Relaxed structures: P63/mmc Tc(10-11) on I4/m Ga2Te5(101)

6 cells of Tc(10-11) on 2 of Ga2Te5(101), with [1-10-1] along [1-1-1]; the film is strained by +4.2% and −0.5% in the plane and −1.5% along its normal. The learned potential PET-MAD placed the film on the substrate, for up to three pairs of terminations. DFT then relaxed up to 6 Å on each side of the interface, with the rest of the substrate held and the rest of the film rigid, and the same atoms of each slab alone.

The interface (Ga20Tc72Te50), relaxed in r2SCAN+rVV10:
142
Lattice="6.6256 0 0 -3.0729 12.766 0 0 0 50.4" pbc="T T F"
Te 3.451 4.487 6.889
Te -1.399 10.87 6.889
Te -0.079 1.798 7.886
Te 1.697 8.181 7.886
Ga 2.31 2.756 8.327
Ga 4.086 9.14 8.327
Te -0.991 4.567 8.688
Te 0.785 10.95 8.688
Te 3.327 0.951 9.917
Te -1.522 7.334 9.917
Ga 0.714 0.62 10.145
Ga 2.491 7.003 10.145
Te 1.685 4.558 10.556
Te 3.462 10.941 10.556
Te -0.242 1.681 12.387
Te 1.534 8.064 12.387
Ga 0.72 5.58 12.803
Ga 2.496 11.963 12.803
Te 4.734 5.309 13.141
Te -0.115 11.692 13.141
Te 2.256 1.714 14.106
Te 4.033 8.097 14.106
Te 1.555 4.502 15.072
Te 3.331 10.885 15.072
Ga 5.569 4.231 15.409
Ga 0.72 10.614 15.409
Te 4.754 1.747 15.826
Te -0.095 8.13 15.826
Te 4.607 5.365 17.599
Te -0.242 11.748 17.599
Ga 3.793 2.881 18.016
Ga -1.057 9.264 18.016
Te 1.181 2.61 18.353
Te 2.958 8.993 18.353
Te 0.48 5.398 19.319
Te 2.256 11.781 19.319
Te 4.628 1.803 20.284
Te -0.222 8.186 20.284
Ga 2.016 1.532 20.622
Ga 3.793 7.915 20.622
Te 2.978 5.431 21.038
Te -1.871 11.814 21.038
Te 1.055 2.666 22.812
Te 2.831 9.049 22.812
Ga 0.24 0.182 23.228
Ga 2.016 6.565 23.228
Te -0.595 6.294 23.566
Te 1.181 12.677 23.566
Te 3.553 2.699 24.531
Te -1.296 9.082 24.531
Te 2.851 5.487 25.497
Te -1.998 11.87 25.497
Ga 0.24 5.216 25.835
Ga 2.016 11.599 25.835
Te -0.575 2.732 26.251
Te 1.201 9.115 26.251
Te -0.655 6.427 27.947
Te 4.176 0.014 27.96
Ga 4.771 4.19 28.028
Ga 0.074 10.466 28.234
Te 2.458 3.414 28.817
Te -2.367 10.161 28.921
Te 6.093 0.531 31.048
Te 4.487 7.133 31.068
Te 1.254 9.668 31.145
Ga 2.789 3.265 31.331
Te -0.92 3.964 31.412
Te 1.214 6.356 31.43
Te 2.66 0.109 31.452
Ga -2.296 10.418 31.52
Tc -0.151 10.676 33.139
Tc 4.642 0.077 33.227
Tc -0.322 2.116 33.194
Tc 1.343 4.267 33.182
Tc 3.13 6.415 33.234
Tc -1.846 8.558 33.236
Tc -0.847 6.034 33.268
Tc 0.844 8.186 33.406
Tc 2.543 10.273 33.432
Tc -2.401 12.427 33.367
Tc 2.387 1.791 33.483
Tc 4.046 3.886 33.487
Tc 4.505 1.86 35.1
Tc -0.458 4.041 35.103
Tc 1.202 6.142 35.092
Tc 2.896 8.292 35.051
Tc -1.984 10.411 35.134
Tc -0.309 12.507 35.121
Tc 0.602 1.44 35.419
Tc 4.005 5.703 35.444
Tc -0.925 7.83 35.407
Tc 0.703 9.993 35.43
Tc 2.454 12.073 35.441
Tc 2.246 3.63 35.478
Tc 2.753 1.504 37.2
Tc 4.45 3.632 37.201
Tc -0.471 5.755 37.205
Tc 1.228 7.886 37.196
Tc 2.917 10.003 37.201
Tc -2.016 12.136 37.211
Tc 5.424 1.127 37.511
Tc 0.485 3.263 37.502
Tc 2.184 5.4 37.501
Tc 3.901 7.509 37.501
Tc -1.043 9.644 37.497
Tc 0.652 11.771 37.501
Tc 0.938 1.192 39.21
Tc 2.635 3.32 39.21
Tc 4.331 5.447 39.21
Tc -0.598 7.575 39.21
Tc 1.098 9.703 39.21
Tc 2.795 11.83 39.21
Tc 3.661 0.791 39.554
Tc 5.357 2.919 39.554
Tc 0.428 5.046 39.554
Tc 2.124 7.174 39.554
Tc 3.821 9.302 39.554
Tc -1.108 11.429 39.554
Tc 5.75 0.882 41.311
Tc 0.821 3.01 41.311
Tc 2.517 5.137 41.311
Tc 4.214 7.265 41.311
Tc -0.715 9.393 41.311
Tc 0.981 11.52 41.311
Tc 1.899 0.44 41.65
Tc 3.595 2.567 41.65
Tc 5.291 4.695 41.65
Tc 0.362 6.823 41.65
Tc 2.059 8.95 41.65
Tc 3.755 11.078 41.65
Tc 4.027 0.515 43.314
Tc 5.724 2.643 43.314
Tc 0.795 4.771 43.314
Tc 2.491 6.898 43.314
Tc 4.187 9.026 43.314
Tc -0.742 11.154 43.314
Tc 0.015 0.161 43.547
Tc 1.711 2.288 43.547
Tc 3.408 4.416 43.547
Tc -1.522 6.543 43.547
Tc 0.175 8.671 43.547
Tc 1.871 10.799 43.547

The strained slab of P63/mmc Tc(10-11) alone (Tc72), relaxed in r2SCAN+rVV10:
72
Lattice="6.6256 0 0 -3.0729 12.766 0 0 0 24" pbc="T T F"
Tc -0.466 2.301 6.792
Tc 2.933 6.558 6.795
Tc -0.325 10.804 6.794
Tc 1.486 4.197 6.883
Tc -1.747 8.462 6.877
Tc 1.665 12.694 6.878
Tc 2.212 1.855 7.141
Tc 4.216 3.899 7.105
Tc -1.023 6.109 7.139
Tc 0.974 8.158 7.108
Tc 2.379 10.349 7.143
Tc -2.256 12.426 7.108
Tc 4.432 1.899 8.773
Tc -0.381 4.009 8.804
Tc 1.187 6.164 8.776
Tc 3.016 8.258 8.807
Tc -2.032 10.411 8.78
Tc -0.211 12.514 8.802
Tc 0.503 1.52 9.08
Tc 2.256 3.643 9.127
Tc 3.89 5.775 9.071
Tc -0.98 7.896 9.126
Tc 0.665 10.025 9.075
Tc 2.422 12.148 9.13
Tc 2.692 1.515 10.862
Tc 4.434 3.637 10.857
Tc -0.542 5.771 10.865
Tc 1.198 7.895 10.858
Tc 2.851 10.027 10.864
Tc -2.032 12.154 10.857
Tc 5.385 1.15 11.195
Tc 0.481 3.258 11.202
Tc 2.153 5.405 11.192
Tc 3.875 7.512 11.202
Tc -1.079 9.659 11.197
Tc 0.636 11.772 11.201
Tc 0.909 1.209 12.875
Tc 2.606 3.337 12.875
Tc 4.302 5.464 12.875
Tc -0.627 7.592 12.875
Tc 1.069 9.72 12.875
Tc 2.765 11.847 12.875
Tc 3.631 0.808 13.219
Tc 5.328 2.936 13.219
Tc 0.399 5.063 13.219
Tc 2.095 7.191 13.219
Tc 3.791 9.319 13.219
Tc -1.138 11.446 13.219
Tc 5.721 0.899 14.976
Tc 0.792 3.027 14.976
Tc 2.488 5.154 14.976
Tc 4.184 7.282 14.976
Tc -0.745 9.41 14.976
Tc 0.952 11.537 14.976
Tc 1.869 0.457 15.315
Tc 3.566 2.584 15.315
Tc 5.262 4.712 15.315
Tc 0.333 6.84 15.315
Tc 2.029 8.967 15.315
Tc 3.726 11.095 15.315
Tc 3.998 0.532 16.979
Tc 5.694 2.66 16.979
Tc 0.765 4.788 16.979
Tc 2.462 6.915 16.979
Tc 4.158 9.043 16.979
Tc -0.771 11.171 16.979
Tc -0.014 0.177 17.212
Tc 1.682 2.305 17.212
Tc 3.378 4.433 17.212
Tc -1.551 6.561 17.212
Tc 0.145 8.688 17.212
Tc 1.842 10.816 17.212
